Relaxed structures from a DFT study of the etch step HF(g) → F (on 3 Re) + H (on 3 Re) (HF breaking its H-F bond) on bare Re(0001)

They can include metastable forms and reference structures, such as a clean host or a free molecule. Learned potentials proposed many of the starting structures, and made any amorphous part.

A slab (FHRe64), relaxed in r2SCAN+rVV10 with the first 32 atoms held:
66
Lattice="11.006 0 0 -5.503 9.5315 0 0 0 22.5" pbc="T T F"
Re 0 1.589 6
Re 2.752 1.589 6
Re 5.503 1.589 6
Re 8.255 1.589 6
Re -1.376 3.971 6
Re 1.376 3.971 6
Re 4.127 3.971 6
Re 6.879 3.971 6
Re -2.752 6.354 6
Re 0 6.354 6
Re 2.752 6.354 6
Re 5.503 6.354 6
Re -4.127 8.737 6
Re -1.376 8.737 6
Re 1.376 8.737 6
Re 4.127 8.737 6
Re 1.376 0.794 8.226
Re 4.127 0.794 8.226
Re 6.879 0.794 8.226
Re 9.63 0.794 8.226
Re 0 3.177 8.226
Re 2.752 3.177 8.226
Re 5.503 3.177 8.226
Re 8.255 3.177 8.226
Re -1.376 5.56 8.226
Re 1.376 5.56 8.226
Re 4.127 5.56 8.226
Re 6.879 5.56 8.226
Re -2.752 7.943 8.226
Re 0 7.943 8.226
Re 2.752 7.943 8.226
Re 5.503 7.943 8.226
Re -0.001 1.595 10.526
Re 2.753 1.588 10.518
Re 5.504 1.588 10.521
Re 8.253 1.588 10.519
Re -1.37 3.967 10.524
Re 1.372 3.969 10.521
Re 4.128 3.97 10.518
Re 6.878 3.971 10.517
Re -2.752 6.355 10.517
Re 0 6.355 10.518
Re 2.751 6.354 10.518
Re 5.504 6.354 10.519
Re -4.127 8.737 10.518
Re -1.376 8.737 10.521
Re 1.376 8.738 10.521
Re 4.127 8.735 10.516
Re 1.377 0.783 12.603
Re 4.127 0.794 12.609
Re 6.88 0.794 12.615
Re 9.624 0.783 12.605
Re 0.003 3.181 12.636
Re 2.76 3.178 12.602
Re 5.505 3.175 12.612
Re 8.247 3.175 12.606
Re -1.382 5.566 12.601
Re 1.382 5.567 12.602
Re 4.129 5.561 12.61
Re 6.878 5.558 12.609
Re -2.752 7.942 12.611
Re 0.001 7.942 12.61
Re 2.752 7.944 12.612
Re 5.501 7.943 12.611
H -0.72 2.439 15.081
F -0.065 3.108 15.141
